Relaxed structures: Fm-3m Pb(111) on P4/mmm MnPt(110)

4 cells of Pb(111) on 3 of MnPt(110), with [10-1] along [001]; the film is strained by +4.0% and −1.4% in the plane and −1.3% along its normal. The learned potential PET-MAD placed the film on the substrate, for up to three pairs of terminations. DFT then relaxed up to 6 Å on each side of the interface, with the rest of the substrate held and the rest of the film rigid, and the same atoms of each slab alone.

The interface (Mn18Pb20Pt18), relaxed in r2SCAN+rVV10:
56
Lattice="3.6488 0 0 0 11.9878 0 0 0 38.4" pbc="T T F"
Pt 1.824 0 7.306
Mn 0 1.998 7.306
Pt 1.824 3.996 7.306
Mn 0 5.994 7.306
Pt 1.824 7.992 7.306
Mn 0 9.99 7.306
Mn 0 0 9.304
Pt 1.824 1.998 9.304
Mn 0 3.996 9.304
Pt 1.824 5.994 9.304
Mn 0 7.992 9.304
Pt 1.824 9.99 9.304
Pt 1.824 0 11.302
Mn 0 1.998 11.302
Pt 1.824 3.996 11.302
Mn 0 5.994 11.302
Pt 1.824 7.992 11.302
Mn 0 9.99 11.302
Pt 1.826 1.997 13.288
Mn 0.002 3.996 13.293
Pt 1.826 5.996 13.303
Mn 0.001 7.99 13.295
Pt 1.824 9.986 13.303
Mn 0 11.986 13.293
Pt 1.823 0.003 15.276
Mn 0.001 1.997 15.303
Pt 1.827 3.991 15.276
Mn 0.003 5.986 15.323
Pt 1.826 7.989 15.288
Mn 3.648 9.994 15.322
Mn 0.002 7.986 17.234
Mn 3.645 0.01 17.261
Pt 1.827 1.996 17.265
Mn 0.011 3.983 17.259
Pt 1.834 5.97 17.316
Pt 1.819 10.007 17.308
Pb 1.779 0.313 19.606
Pb 1.897 3.646 19.61
Pb 0.045 6.345 19.64
Pb 3.608 9.602 19.617
Pb 2.646 1.292 22.748
Pb 2.513 7.252 22.742
Pb 0.763 4.247 22.775
Pb 0.791 10.247 22.758
Pb 0.773 2.228 25.504
Pb 2.598 5.225 25.504
Pb 0.773 8.222 25.504
Pb 2.598 11.219 25.504
Pb 0.765 0.174 28.396
Pb 2.589 3.171 28.396
Pb 0.765 6.168 28.396
Pb 2.589 9.165 28.396
Pb 2.593 1.127 31.106
Pb 0.769 4.124 31.106
Pb 2.593 7.121 31.106
Pb 0.769 10.118 31.106

The strained slab of Fm-3m Pb(111) alone (Pb20), relaxed in r2SCAN+rVV10:
20
Lattice="3.6488 0 0 0 11.9878 0 0 0 25.6" pbc="T T F"
Pb 0.786 0.408 7.325
Pb 2.609 3.405 7.324
Pb 0.786 6.402 7.324
Pb 2.609 9.399 7.325
Pb 2.608 1.304 9.973
Pb 0.783 4.301 9.973
Pb 2.608 7.298 9.973
Pb 0.784 10.295 9.973
Pb 0.779 2.173 12.785
Pb 2.603 5.17 12.785
Pb 0.779 8.167 12.785
Pb 2.603 11.164 12.785
Pb 0.771 0.119 15.677
Pb 2.595 3.116 15.677
Pb 0.771 6.113 15.677
Pb 2.595 9.11 15.677
Pb 2.599 1.072 18.387
Pb 0.774 4.069 18.387
Pb 2.599 7.066 18.387
Pb 0.774 10.063 18.387
